Relaxed surfaces of KSn2BrI4 (I4/mcm)

Miller indices refer to the conventional cell with roughly a = 8.7 Å, c = 15.5 Å. A slab's termination, or an adsorbate's site, needn't be the most stable one. Unless it was free, the lattice is the bulk crystal's, which may come from another functional.

A (101) slab (8 Br, 32 I, 8 K and 16 Sn atoms), relaxed in r2SCAN with the first 26 atoms held:
64
Lattice="10.089 0 0 -2.5992 15.6896 0 0 0 30.8367" pbc="T T F"
Sn 6.899 4.645 12.943
Sn 0.555 12.489 12.943
I 3.947 4.49 13.138
I 7.692 12.334 13.138
K 9.516 0.273 13.509
K 3.172 8.118 13.509
I -0.136 6.439 13.879
I 3.608 14.284 13.879
Sn 4.472 0.987 14.075
Sn 8.217 8.832 14.075
I 7.419 2.832 15.228
I 1.075 10.677 15.228
Br 6.344 6.604 15.418
Br 0 14.449 15.418
I 1.525 2.531 15.608
I 5.27 10.376 15.608
Sn 4.472 4.376 16.762
Sn -1.872 12.221 16.762
I 2.736 6.769 16.957
I 6.481 14.614 16.957
K -0.573 5.09 17.328
K 3.172 12.935 17.328
I 4.997 0.874 17.698
I -1.348 8.718 17.698
Sn 2.044 0.719 17.894
Sn 5.789 8.563 17.894
Br 3.708 12.423 7.763
I 5.262 0.761 7.876
I -1.105 8.678 7.937
Sn 1.92 10.53 8.942
I 6.538 4.974 9.11
Sn 7.898 2.382 9.235
I 0.087 12.767 9.298
K 6.996 11.099 9.82
Sn 3.269 14.299 9.811
K 3.444 3.285 9.86
I 2.376 6.939 9.866
I 6.206 14.743 9.897
Sn -0.533 7.079 10.317
I -0.031 3.401 11.058
I 3.526 11.074 11.379
Br 6.47 1.914 11.585
Br -0.092 9.593 11.685
I 2.779 0.241 11.79
I 6.423 8.075 11.813
I 6.164 5.122 19.047
I -0.078 12.978 19.024
Br 6.436 11.46 19.151
Br 2.473 3.449 19.252
I 2.819 9.978 19.458
I 8.974 1.963 19.778
Sn 6.877 13.974 20.52
I 0.139 6.309 20.94
K 5.499 2.078 20.977
Sn 3.075 6.754 21.026
K -0.652 9.953 21.017
I 3.968 14.114 20.971
I 6.257 8.286 21.539
Sn 1.046 2.981 21.602
I 2.405 0.389 21.726
Sn 4.424 10.523 21.895
I 7.449 12.374 22.9
I 3.682 4.602 22.961
Br 2.637 8.63 23.074

A (101) slab (4 Br, 16 I, 4 K and 8 Sn atoms), relaxed in r2SCAN with the first 13 atoms held:
32
Lattice="8.6928 0 0 -4.3464 9.1048 0 0 0 30.6468" pbc="T T F"
Sn 1.529 4.225 12.943
I 2.941 1.628 13.138
K 4.346 8.47 13.509
I -1.406 6.208 13.879
Sn 5.876 3.61 14.075
I 2.941 5.475 15.228
Br 0 2.88 15.418
I 5.752 0.286 15.608
Sn 2.817 2.15 16.762
I -2.941 8.657 16.957
K 0 6.395 17.328
I 5.752 4.133 17.698
Sn 7.164 1.535 17.894
I 5.564 4.522 7.865
Br 0.119 7.145 7.859
Sn 2.58 6.364 8.999
I 1.424 3.722 9.399
K 4.334 1.64 9.816
Sn -1.532 5.925 9.837
I -3.079 8.415 9.929
I 1.476 7.525 11.487
Br 4.319 4.812 11.848
I 7.313 2.322 11.869
I 1.406 3.376 19.088
Br 4.512 0.674 19.271
I 3.149 7.177 19.889
Sn -3.146 8.954 20.159
I -1.54 6.579 20.839
K 4.446 3.994 20.942
I 7.237 1.96 21.837
Sn 0.873 8.923 21.835
I 2.928 1.384 22.846

A (103) slab (12 Br, 48 I, 12 K and 24 Sn atoms), relaxed in r2SCAN with the first 38 atoms held:
96
Lattice="15.9034 0 0 4.7515 16.7237 0 0 0 29.1983" pbc="T T F"
K 14.813 0.31 12.326
I 4.224 6.376 12.332
I 13.483 8.264 12.32
K 17.189 8.672 12.326
I 6.599 14.738 12.332
I 15.858 16.625 12.32
Sn 7.697 5.26 12.663
Sn 10.073 13.622 12.663
I 1.777 2.552 13.135
I 4.153 10.914 13.135
Br 5.674 2.906 13.463
Br 8.049 11.268 13.463
I 9.57 3.261 13.791
I 11.946 11.622 13.791
Sn 3.65 0.553 14.262
Sn 6.026 8.914 14.262
K 12.437 5.503 14.599
I 16.144 5.911 14.605
I 9.499 7.799 14.593
K 14.813 13.865 14.599
I 18.52 14.273 14.605
I 11.875 16.161 14.593
Sn 3.782 5.034 14.936
Sn 6.157 13.396 14.936
I 13.697 2.088 15.408
I 16.073 10.45 15.408
Br 3.298 8.1 15.736
Br 5.674 16.462 15.736
I 6.426 5.75 16.064
I 8.802 14.112 16.064
Sn 16.342 2.804 16.535
Sn 18.718 11.166 16.535
I 10.624 0.039 16.878
I 3.98 1.927 16.867
K 7.686 2.335 16.872
I 13 8.401 16.878
I 6.355 10.288 16.867
K 10.062 10.697 16.872
I 11.454 4.437 7.627
I 13.823 12.686 7.558
K 11.253 14.836 8.345
I 9.023 0.551 8.493
I 11.285 8.929 8.527
Sn 15.206 3.507 8.675
Sn 17.443 11.728 8.709
Br 12.771 0.813 8.894
Br 15.136 9.112 8.866
I 1.026 1.289 9.248
I 3.373 9.605 9.286
I 17.039 5.574 9.46
I 19.237 13.937 9.474
Sn 15.864 15.442 9.632
Sn 13 6.878 9.741
Sn 10.96 2.834 9.93
Sn 13.388 10.923 9.88
I 7.468 3.94 10.044
I 9.635 12.295 10.004
K 3.851 3.435 10.427
K 6.131 11.71 10.426
I 4.923 0.116 10.74
I 7.344 8.367 10.844
Br 10.592 6.159 11.225
I 13.773 3.666 11.324
Br 12.73 14.533 11.263
I 16.102 12.005 11.355
Sn 7.654 0.593 11.912
Sn 10.008 8.986 11.92
Sn 16.332 7.194 17.273
Sn 18.682 15.537 17.289
I 12.736 12.969 17.838
I 10.334 4.637 17.878
Br 16.942 13.341 17.938
Br 14.343 5.092 17.973
I 2.355 5.253 18.355
I 4.856 13.706 18.462
K 5.112 7.46 18.758
K 7.555 15.95 18.788
I 15.86 1.557 19.153
I 18.372 9.809 19.191
Sn 12.295 2.457 19.27
Sn 14.466 10.61 19.317
Sn 12.675 6.955 19.454
Sn 14.761 15.754 19.566
I 11.121 16.271 19.721
I 8.524 7.956 19.758
I 6.4 4.221 19.934
I 8.773 12.643 19.926
Br 9.708 1.684 20.317
Br 12.019 10.008 20.322
Sn 9.014 5.231 20.527
Sn 11.466 13.446 20.488
I 15.202 7.816 20.676
I 17.507 16.217 20.702
K 18.358 12.818 20.854
I 12.716 4.091 21.568
I 15.037 12.338 21.638

A (102) slab (8 Br, 32 I, 8 K and 16 Sn atoms), relaxed in r2SCAN with the first 28 atoms held:
64
Lattice="8.6928 0 0 0 23.628 0 0 0 26.4611" pbc="T T F"
I 5.752 9.297 11.1
I 2.941 21.111 11.1
I 1.406 3.646 11.378
I 7.287 15.46 11.378
Br 0 0 11.759
K 4.346 5.907 11.759
Br 0 11.814 11.759
K 4.346 17.721 11.759
I 1.406 8.168 12.14
I 7.287 19.982 12.14
I 5.752 2.517 12.418
I 2.941 14.331 12.418
Sn 2.817 10.689 12.794
Sn 5.876 22.503 12.794
Sn 7.164 9.741 13.667
Sn 1.529 21.555 13.667
I 7.287 6.099 14.043
I 1.406 17.913 14.043
I 2.941 0.448 14.321
I 5.752 12.262 14.321
K 0 2.709 14.702
Br 4.346 8.616 14.702
K 0 14.523 14.702
Br 4.346 20.43 14.702
I 2.941 4.97 15.083
I 5.752 16.784 15.083
I 1.406 11.133 15.361
I 7.287 22.947 15.361
I 1.354 0.567 7.973
I 7.339 12.381 7.973
Sn 1.109 4.537 8.513
I 2.764 6.871 8.46
Sn 7.584 16.351 8.513
I 5.929 18.685 8.46
Br 4.369 3.063 8.85
Br 4.324 14.877 8.85
I 7.328 5.916 9.119
I 3 11.335 9.14
I 1.365 17.73 9.119
I 5.693 23.149 9.14
K 0.05 9.305 9.18
K 8.643 21.119 9.18
Sn 6.869 2.142 9.759
Sn 1.824 13.956 9.759
Sn 2.933 1.017 10.348
Sn 5.759 12.831 10.348
Sn 1.413 7.599 16.113
Sn 7.28 19.413 16.113
Sn 6.17 6.474 16.702
Sn 2.523 18.288 16.702
I 5.711 2.7 17.342
I 7.346 9.095 17.321
K 4.396 11.125 17.281
I 2.982 14.514 17.342
I 1.347 20.909 17.321
K 4.296 22.939 17.281
Br 8.67 5.553 17.611
Br 0.023 17.367 17.611
Sn 3.238 4.079 17.948
Sn 5.455 15.893 17.948
I 1.582 1.745 18.001
I 7.11 13.559 18.001
I 2.992 8.049 18.488
I 5.7 19.863 18.488

A (213) slab (8 Br, 32 I, 8 K and 16 Sn atoms), relaxed in r2SCAN with the first 17 atoms held:
64
Lattice="10.089 0 0 3.7449 19.0736 0 0 0 28.5796" pbc="T T F"
Br 10.089 5.943 12.719
I 3.608 13.217 13.501
K 6.917 18.451 13.504
Sn 8.217 0.258 13.737
I 2.397 8.793 13.962
I 1.075 2.41 14.055
I 6.481 6.71 14.063
Sn 9.534 8.729 14.203
Br 10.089 11.885 14.29
Sn 10.644 15.041 14.377
I 5.27 2.287 14.524
I 3.608 17.06 14.516
I 7.692 14.977 14.618
Sn 8.217 4.439 14.842
K 3.172 5.32 15.075
I 6.481 10.554 15.079
Br 10.089 17.828 15.861
I 3.005 8.419 7.587
I 10.174 1.93 7.794
I 12.619 16.573 8.138
Sn 4.806 10.611 8.317
Sn 5.326 18.689 8.685
I 10.16 5.919 8.833
Br 2.978 12.353 9.002
K 7.191 0.489 9.075
I 3.657 1.196 10.049
Sn 1.905 7.639 10.383
I 6.053 15.56 10.442
K 7.144 6.547 10.677
Sn 3.181 15.947 10.926
I 3.649 5.359 11.013
I 5.014 9.597 11.005
I 10.169 13.884 10.962
Br 3.898 18.794 11.092
Sn 10.757 3.577 11.198
I 9.064 9.527 11.288
I 7.78 3.088 11.372
Sn 11.751 11.606 11.937
I 10.239 17.713 11.951
K 7.065 12.526 12.221
I 9.964 6.111 16.533
K 3.096 11.212 16.56
I 8.698 1.553 17.126
Sn 7.979 12.059 17.222
I 11.081 14.269 17.214
I 6.483 18.618 17.175
Sn 5.665 1.22 17.412
Br 6.3 4.769 17.445
I 9.928 9.893 17.636
I 5.094 14.138 17.73
Sn 6.74 8.096 17.792
I 3.792 7.809 17.908
K 13.057 17.218 17.987
Sn 8.015 16.308 18.223
I 2.676 3.422 18.418
Br 6.263 10.65 18.962
K 9.183 4.214 19.394
Sn 4.791 4.993 19.775
I 9.925 17.901 19.756
I 8.563 13.514 20.357
I 7.413 7.13 20.486
Br 6.127 16.565 20.514
Sn 5.736 13.887 20.57
I 6.287 2.7 20.783
